Relaxed structures: Fd-3m Si(100) on P-31m SrSb2O6(10-12)

4 cells of Si(100) on 1 of SrSb2O6(10-12), with [001] along [1-210]; the film is strained by −2.4% and −2.7% in the plane and +2.2% along its normal. The learned potential PET-MAD placed the film on the substrate, for up to three pairs of terminations. DFT then relaxed up to 6 Å on each side of the interface, with the rest of the substrate held and the rest of the film rigid, and the same atoms of each slab alone.

The interface (H8O48Sb16Si68Sr8), relaxed in r2SCAN+rVV10:
148
Lattice="5.2861 0 0 0 10.603 0 0 0 56" pbc="T T F"
O 2.019 6.416 6.567
O 3.182 9.715 6.576
Sb 2.913 7.898 7.24
O 1.011 0.944 7.376
Sr 2.601 4.292 7.694
O 3.613 1.902 7.94
O 4.485 7.19 7.907
Sb 2.609 0.16 8.211
O 1.994 8.863 8.682
O 0.602 3.425 8.838
Sb 5.278 1.492 8.977
O 4.269 10.4 9.272
O 3.609 4.824 9.805
O 1.643 0.798 9.876
Sr 5.269 8.167 9.935
O 1.004 5.806 10.34
Sb 5.278 4.102 10.628
O 4.623 2.235 10.742
O 3.295 7.29 11.245
Sb 2.633 5.421 11.432
O 1.636 3.708 11.69
O 0.996 8.791 12.104
Sr 2.643 1.441 12.19
O 4.29 4.694 12.276
O 3.639 9.764 12.672
Sb 2.643 8.06 12.959
O 1.992 6.184 13.146
O 0.651 0.651 13.543
Sb 0 9.378 13.729
O 4.29 7.674 14.016
O 3.639 2.141 14.413
Sr 0 5.394 14.499
O 1.647 8.647 14.585
O 0.996 3.114 14.981
Sb 0 1.41 15.268
O 4.636 10.137 15.455
O 3.294 4.604 15.851
Sb 2.643 2.728 16.038
O 1.647 1.024 16.325
O 0.996 6.094 16.721
Sr 2.643 9.347 16.807
O 4.29 1.997 16.893
O 3.639 7.067 17.29
Sb 2.643 5.363 17.577
O 1.992 3.487 17.764
O 0.651 8.557 18.16
Sb 0 6.681 18.347
O 4.29 4.977 18.634
O 3.639 10.047 19.03
Sr 0 2.697 19.116
O 1.65 5.959 19.211
O 0.996 0.417 19.565
Sb 5.281 9.307 19.868
O 4.617 7.448 20.063
O 3.274 1.939 20.485
Sb 2.636 0.059 20.617
O 1.614 8.98 21.002
O 4.289 9.984 21.434
O 1.053 3.358 21.61
Sr 2.727 6.744 21.697
O 3.726 4.305 21.947
Sb 2.727 2.61 22.279
O 2.039 0.768 22.389
Sb 5.27 3.941 23.171
O 0.932 5.633 23.244
O 4.375 7.788 23.176
O 4.314 2.199 23.36
Sr 0.206 10.133 23.456
O 1.536 2.977 24.196
O 1.572 8.208 24.439
O 4.072 4.8 24.508
Sb 5.272 6.911 24.579
Si 1.877 3.01 25.928
Si 3.756 10.151 25.947
Si 2.074 8.495 26.032
Si 3.6 4.626 26.112
Si 2.753 1.2 27.225
Si 2.794 6.555 27.216
Si 0.137 3.831 27.31
Si 0.161 9.207 27.303
Si 1.431 5.262 28.643
Si 4.106 2.473 28.668
Si 4.175 7.797 28.655
Si 1.412 10.57 28.688
Si 2.771 3.876 30.005
Si 2.784 9.167 29.999
Si 0.114 1.215 30.109
Si 0.13 6.507 30.098
Si 1.451 2.538 31.438
Si 4.094 5.188 31.438
Si 1.451 7.839 31.438
Si 4.094 10.49 31.438
Si 2.772 1.212 32.826
Si 0.129 3.863 32.826
Si 2.772 6.514 32.826
Si 0.129 9.164 32.826
Si 4.094 2.538 34.215
Si 1.451 5.188 34.215
Si 4.094 7.839 34.215
Si 1.451 10.49 34.215
Si 0.129 1.212 35.603
Si 2.772 3.863 35.603
Si 0.129 6.514 35.603
Si 2.772 9.164 35.603
Si 1.451 2.538 36.991
Si 4.094 5.188 36.991
Si 1.451 7.839 36.991
Si 4.094 10.49 36.991
Si 2.772 1.212 38.38
Si 0.129 3.863 38.38
Si 2.772 6.514 38.38
Si 0.129 9.164 38.38
Si 4.094 2.538 39.768
Si 1.451 5.188 39.768
Si 4.094 7.839 39.768
Si 1.451 10.49 39.768
Si 0.129 1.212 41.156
Si 2.772 3.863 41.156
Si 0.129 6.514 41.156
Si 2.772 9.164 41.156
Si 1.451 2.538 42.545
Si 4.094 5.188 42.545
Si 1.451 7.839 42.545
Si 4.094 10.49 42.545
Si 2.774 1.215 43.927
Si 0.131 3.866 43.927
Si 2.774 6.516 43.927
Si 0.131 9.167 43.927
Si 4.116 2.521 45.313
Si 1.473 5.172 45.313
Si 4.116 7.822 45.313
Si 1.473 10.473 45.313
Si 0.155 1.196 46.695
Si 2.798 3.846 46.695
Si 0.155 6.497 46.695
Si 2.798 9.148 46.695
Si 3.881 0.107 48.016
Si 1.238 2.758 48.016
Si 3.881 5.409 48.016
Si 1.238 8.06 48.016
H 2.835 1.145 48.206
H 0.192 3.795 48.206
H 2.835 6.446 48.206
H 0.192 9.097 48.206
H 1.607 2.398 49.407
H 4.25 5.048 49.407
H 1.607 7.699 49.407
H 4.25 10.35 49.407

The strained slab of Fd-3m Si(100) alone (H8Si68), relaxed in r2SCAN+rVV10:
76
Lattice="5.2861 0 0 0 10.603 0 0 0 38.4" pbc="T T F"
Si 1.826 2.947 7.395
Si 1.824 8.248 7.396
Si 3.388 4.515 8.098
Si 3.387 9.816 8.098
Si 2.707 1.306 8.854
Si 0.191 3.825 8.861
Si 2.706 6.608 8.853
Si 0.189 9.126 8.861
Si 4.147 2.48 10.275
Si 1.377 5.264 10.273
Si 4.147 7.782 10.276
Si 1.376 10.565 10.273
Si 2.773 3.883 11.606
Si 2.773 9.185 11.606
Si 0.131 1.232 11.739
Si 0.131 6.534 11.739
Si 1.452 2.558 13.058
Si 4.095 5.208 13.058
Si 1.452 7.859 13.058
Si 4.095 10.51 13.058
Si 2.773 1.232 14.446
Si 0.13 3.883 14.446
Si 2.773 6.534 14.446
Si 0.13 9.185 14.446
Si 4.095 2.558 15.835
Si 1.452 5.208 15.835
Si 4.095 7.859 15.835
Si 1.452 10.51 15.835
Si 0.13 1.232 17.223
Si 2.773 3.883 17.223
Si 0.13 6.534 17.223
Si 2.773 9.185 17.223
Si 1.452 2.558 18.611
Si 4.095 5.208 18.611
Si 1.452 7.859 18.611
Si 4.095 10.51 18.611
Si 2.773 1.232 20
Si 0.13 3.883 20
Si 2.773 6.534 20
Si 0.13 9.185 20
Si 4.095 2.558 21.388
Si 1.452 5.208 21.388
Si 4.095 7.859 21.388
Si 1.452 10.51 21.388
Si 0.13 1.232 22.777
Si 2.773 3.883 22.777
Si 0.13 6.534 22.777
Si 2.773 9.185 22.777
Si 1.452 2.558 24.165
Si 4.095 5.208 24.165
Si 1.452 7.859 24.165
Si 4.095 10.51 24.165
Si 2.775 1.235 25.548
Si 0.132 3.886 25.548
Si 2.775 6.537 25.548
Si 0.132 9.187 25.548
Si 4.117 2.541 26.933
Si 1.474 5.192 26.933
Si 4.117 7.843 26.933
Si 1.474 10.494 26.933
Si 0.155 1.216 28.316
Si 2.798 3.867 28.316
Si 0.155 6.517 28.316
Si 2.798 9.168 28.316
Si 3.882 0.128 29.636
Si 1.239 2.779 29.636
Si 3.882 5.429 29.636
Si 1.239 8.08 29.636
H 2.836 1.165 29.826
H 0.193 3.816 29.826
H 2.836 6.466 29.826
H 0.193 9.117 29.826
H 1.608 2.418 31.027
H 4.251 5.069 31.027
H 1.608 7.72 31.027
H 4.251 10.37 31.027
